Relaxed surfaces of LiTl11Pa4F32 (Cm)

Miller indices refer to the conventional cell with roughly a = 12.4 Å, b = 12.1 Å, c = 12.5 Å, beta = 90.2°. A slab's termination, or an adsorbate's site, needn't be the most stable one. Unless it was free, the lattice is the bulk crystal's, which may come from another functional.

A (11-1) slab (64 F, 2 Li, 8 Pa and 22 Tl atoms), relaxed in r2SCAN with the first 48 atoms held:
96
Lattice="8.4711 0 0 0.2144 15.0214 0 0 0 30.1949" pbc="T T F"
F 8.445 3.149 12.08
F 4.284 10.638 12.081
F 5.851 6.323 12.234
F 1.734 13.884 12.305
F 7.179 14.016 12.447
F 2.842 6.567 12.502
F 0.37 10.391 12.623
F 4.382 2.894 12.944
Tl 8.51 5.669 13.019
Tl 4.377 13.151 13.033
Pa 4.316 5.097 13.282
Tl 6.387 8.919 13.3
Pa 0.191 12.596 13.269
Tl 1.938 1.434 13.451
F 6.669 11.718 13.548
Tl 6.611 1.488 13.628
F 2.294 4.322 13.696
Tl 2.511 9.016 13.651
F 6.317 4.38 13.891
F 2.176 11.857 13.875
F 4.528 6.957 14.436
F 0.323 14.368 14.467
F 4.244 0.567 14.762
F 0.195 8.098 14.753
F 4.217 4.589 15.442
F 8.502 11.93 15.351
F 8.377 5.703 15.728
F 4.063 13.226 15.765
F 6.528 8.235 16.275
F 2.13 0.862 16.356
F 6.157 0.747 16.529
F 2.061 8.384 16.535
Tl 6.175 11.095 16.543
Tl 1.904 3.69 16.556
Tl 6.542 3.67 16.741
Tl 2.277 11.295 16.796
Pa 4.167 0.05 16.91
Pa 8.527 7.56 16.906
Tl 4.332 6.989 17.168
F 4.138 2.247 17.284
F 8.393 9.752 17.278
Li 0.909 0.266 17.713
F 1.553 6.13 17.708
F 5.724 13.536 17.714
F 7.011 6.272 17.914
F 2.613 13.992 17.921
F 0.156 2.003 18.036
F 4.356 9.491 18.122
F 7.733 3.748 8.148
F 4.773 11.29 8.126
F 0.582 1.395 8.445
F 3.589 8.88 8.482
F 2.031 3.683 9.37
F 2.191 11.285 9.548
Tl 6.623 13.259 9.521
Tl 6.255 6.015 9.555
Tl 1.965 14.026 9.652
Tl 2.422 6.569 9.818
Pa 0.064 2.868 9.881
Pa 4.176 10.328 9.901
Tl 4.227 2.348 10.128
F 6.319 10.781 10.171
F 0.121 5.21 10.318
F 7.253 1.2 10.395
F 6.418 3.655 10.384
F 4.295 12.672 10.374
F 5.088 8.49 10.611
Li 0.962 10.526 10.776
F 1.657 1.519 10.885
F 2.329 9.197 10.934
F 8.645 12.296 11.024
F 4.028 4.744 11.113
F 4.429 0.336 19.11
F 0.143 7.893 19.122
F 6.145 11.046 19.178
F 6.959 3.601 19.361
F 0.255 14.906 19.429
F 3.204 11.465 19.624
F 2.124 1.443 19.745
F 1.349 3.889 19.772
F 4.605 7.484 19.898
Tl 4.32 2.744 20.006
Tl 0.175 10.363 19.996
F 2.43 9.044 20.116
Pa 0.033 2.217 20.248
Tl 6.484 13.67 20.233
Pa 4.545 9.844 20.289
Tl 2.198 6.557 20.442
Tl 6.828 6.326 20.549
Tl 2.489 14.007 20.592
F 6.552 1.336 20.683
F 6.555 9.014 20.791
F 5.01 11.486 21.55
F 8.13 3.562 21.809
F 0.689 1.04 21.877
F 4.06 9.048 22.152

A (111) slab (64 F, 2 Li, 8 Pa and 22 Tl atoms), relaxed in r2SCAN with the first 42 atoms held:
96
Lattice="8.4711 0 0 -0.2634 15.0482 0 0 0 28.5046" pbc="T T F"
F 1.553 1.42 11.527
F 7.011 1.28 11.734
F 2.374 8.874 11.932
Tl 4.332 2.237 12.129
F 0.195 4.89 12.278
F 4.219 12.399 12.263
Tl 6.387 6.542 12.512
Pa 0.056 2.69 12.565
Pa 4.142 10.21 12.567
Tl 1.913 13.935 12.591
Tl 2.511 6.252 12.729
Tl 6.587 13.79 12.706
F 6.528 3.524 12.963
Li 0.884 9.541 13.062
F 6.133 10.82 13.077
F 2.106 11.022 13.12
F 2.061 3.336 13.196
F 0.37 7.711 13.634
F 0.213 0.79 13.686
F 4.284 8.306 13.666
F 4.358 14.941 13.764
F 8.393 3.144 14.741
F 4.113 10.665 14.749
F 4.356 2.263 14.807
F 0.131 9.876 14.797
F 6.669 7.335 15.208
F 2.27 14.763 15.368
F 2.176 7.082 15.456
F 6.292 14.603 15.493
Tl 6.175 4.32 15.723
Tl 1.88 11.87 15.826
Pa 4.555 0.384 15.938
Pa 0.191 7.916 15.923
Tl 6.517 11.691 15.875
Tl 2.277 4.157 16.002
F 0.031 5.735 16.064
F 4.193 13.236 16.255
Tl 0.278 0.838 16.375
Tl 4.377 8.339 16.353
F 6.09 1.807 16.696
F 1.734 9.284 16.77
F 7.179 9.199 16.944
F 5.822 4.506 7.676
F 2.744 4.396 7.784
F 4.203 6.949 7.865
F 1.519 11.685 7.995
F 6.87 11.71 7.976
F -0.088 14.202 7.964
Tl 0.045 5.204 8.574
F -0.04 7.628 8.719
Tl 6.32 8.856 8.762
Tl 2.28 1.226 8.98
Pa 4.305 5.156 8.995
Tl 2.089 8.819 8.98
Tl 4.17 12.819 8.958
Tl 6.524 1.209 9.086
Pa -0.042 12.474 9.194
F 4.391 3 9.369
F 6.064 6.24 9.724
F -0.071 10.373 9.735
F 4.379 0.177 9.752
F 2.542 6.131 9.861
F 1.712 13.657 9.85
F 6.672 13.577 9.954
F 8.357 3.091 10.425
F 3.769 10.648 10.46
F 4.415 4.873 11.18
F 5.434 8.872 11.382
F 0.051 12.373 11.361
F 3.092 1.627 17.086
F 4.225 5.681 17.412
F -0.098 13.313 17.36
F 0.342 7.428 18.016
F 4.568 15.007 18.086
F 2.569 4.143 18.681
F 6.709 11.812 18.684
F 1.619 11.865 18.682
F 6.071 4.456 18.814
F 4.26 10.286 18.754
F 0.188 0.085 19.188
F 4.178 7.483 19.28
Tl 4.199 12.726 19.436
Tl 2.09 9.25 19.451
Tl 6.359 9.236 19.513
Pa -0.083 12.96 19.525
Pa 4.263 5.336 19.567
Tl 2.433 1.522 19.742
Tl 6.655 1.883 19.655
Li 1.09 4.624 19.77
F 0.374 3.02 19.895
F 2.378 5.804 20.563
F 4.263 3.504 20.653
F -0.082 11.195 20.694
F 6.771 13.635 20.699
F 1.516 13.652 20.722
F 5.523 6.038 21.057

A (11-2) slab (96 F, 3 Li, 12 Pa and 33 Tl atoms), relaxed in r2SCAN with the first 64 atoms held:
144
Lattice="8.4711 0 0 0.4533 20.9845 0 0 0 30.8977" pbc="T T F"
F 4.356 9.38 12.243
F 6.908 16.777 12.201
F 0.562 19.581 12.184
F 2.414 17.016 12.463
Tl 1.904 3.389 12.703
F 6.09 11.252 12.763
Tl 6.542 3.432 12.884
F 3.081 11.572 12.934
Tl 6.626 14.055 12.902
F 1.553 6.073 12.975
F 7.011 6.275 13.121
Tl 2.75 14.263 13.2
F 2.13 0.655 13.458
F 6.157 0.605 13.659
F 0.213 8.209 13.677
Tl 0.278 10.898 13.721
F 8.741 17.578 13.83
F 4.301 18.938 13.788
F 4.138 2.271 13.871
Pa 4.555 10.446 14.16
Pa 4.167 0.075 14.251
F 0.434 13.766 14.546
F 4.621 8.256 14.577
F 4.767 12.585 14.627
F 0.156 2.292 14.661
F 2.533 9.854 14.81
Li 0.909 0.547 14.936
F 6.556 9.974 14.974
Tl 6.414 17.189 15.232
F 1.758 4.244 15.32
F 7.203 4.415 15.41
Tl 2.516 17.462 15.404
Tl 2.177 7.05 15.542
F 5.963 19.881 15.522
F 2.852 20.38 15.565
Tl 6.85 7.16 15.691
F 6.766 14.404 15.934
F 2.3 14.63 16.13
F 4.308 1.109 16.192
Tl 4.402 3.796 16.251
F 8.616 11.834 16.264
F 4.456 10.688 16.366
F 8.632 16.168 16.374
Pa 0.215 3.351 16.658
F 0.395 1.057 16.785
Pa 8.766 13.978 16.754
F 4.482 6.67 17.067
F 6.694 2.617 17.214
F 0.348 5.421 17.197
Tl 4.571 13.527 17.192
F 4.595 16.204 17.257
F 2.2 2.856 17.476
Tl 2.143 10.213 17.716
F 6.329 18.077 17.776
Tl 6.781 10.256 17.897
F 3.32 18.396 17.947
Tl 6.864 20.88 17.915
F 1.792 12.897 17.988
F 7.25 13.1 18.135
Tl 2.536 0.103 18.213
F 2.369 7.48 18.472
F 6.396 7.43 18.672
F 0.452 15.034 18.691
F 8.526 3.418 18.843
F 4.076 2.887 7.264
F 3.082 15.019 7.738
F 6.129 14.405 7.869
Tl 7.42 16.832 7.883
F 6.006 4.682 8.193
F 2.375 4.846 8.252
Tl 2.317 7.428 8.404
F 4.134 12.397 8.597
F 5.087 16.518 8.943
Pa 4.228 3.93 9.042
Tl 8.416 3.598 9.096
Pa 4.436 14.406 9.173
F 4.2 6.107 9.514
F 5.681 2.423 9.63
F 0.148 6.836 9.567
F 2.661 2.622 9.787
F 8.639 15.953 9.854
F 2.527 13.854 10.22
F 1.843 18.144 10.2
F 7.527 18.381 10.212
Tl 6.688 10.791 10.271
F 5.89 13.377 10.399
Tl 2.221 10.968 10.492
Li 0.667 14.151 10.509
Tl 1.789 0.183 10.766
Tl 6.628 0.203 10.864
F 8.649 12.415 10.929
F 2.108 7.65 10.989
F 6.614 7.799 11.065
Tl 4.602 18.003 11.143
F 8.432 1.923 11.212
F 4.382 4.123 11.211
F 4.418 15.372 11.165
F 8.322 4.966 11.287
F 8.67 9.36 11.308
Pa 0.435 17.426 11.647
Pa 8.536 7.147 11.738
F 0.583 15.177 12.13
F 4.664 20.907 12.056
Tl 4.37 6.781 12.163
F 4.098 4.805 18.837
Tl 0.482 17.656 18.775
F 4.333 9.133 19.007
Pa 4.786 17.31 19.163
Pa 4.411 6.944 19.279
F 0.43 9.017 19.588
F 5.08 19.497 19.563
F 4.697 15.12 19.651
F 4.217 1.571 19.784
F 8.882 20.324 19.816
Li 1.115 7.198 19.874
F 2.74 16.747 19.891
F 6.703 16.687 19.918
F 4.62 12.382 19.984
Tl 6.209 3.071 20.1
Tl 2.395 3.261 20.274
Tl 2.527 13.704 20.361
F 5.742 5.701 20.587
F 2.762 6.399 20.63
F 7.119 10.77 20.585
F 1.886 10.916 20.611
Tl 6.705 13.772 20.554
F 4.887 7.988 21.224
F 1.626 0.832 21.344
F 4.63 17.71 21.327
F 0.672 18.25 21.426
F 7.147 0.996 21.525
F 8.626 7.586 21.571
Pa 0.289 9.848 21.649
Tl 4.491 10.541 21.657
Tl 4.847 20.755 21.829
Pa 0.56 20.415 21.985
Tl 2.555 16.972 22.525
F 8.701 11.677 22.65
F 2.455 19.518 22.725
F 7.22 19.579 22.674
Tl 6.431 6.745 22.805
F 1.904 9.319 22.852
F 7.132 9.309 22.943
F 0.187 0.256 23.877
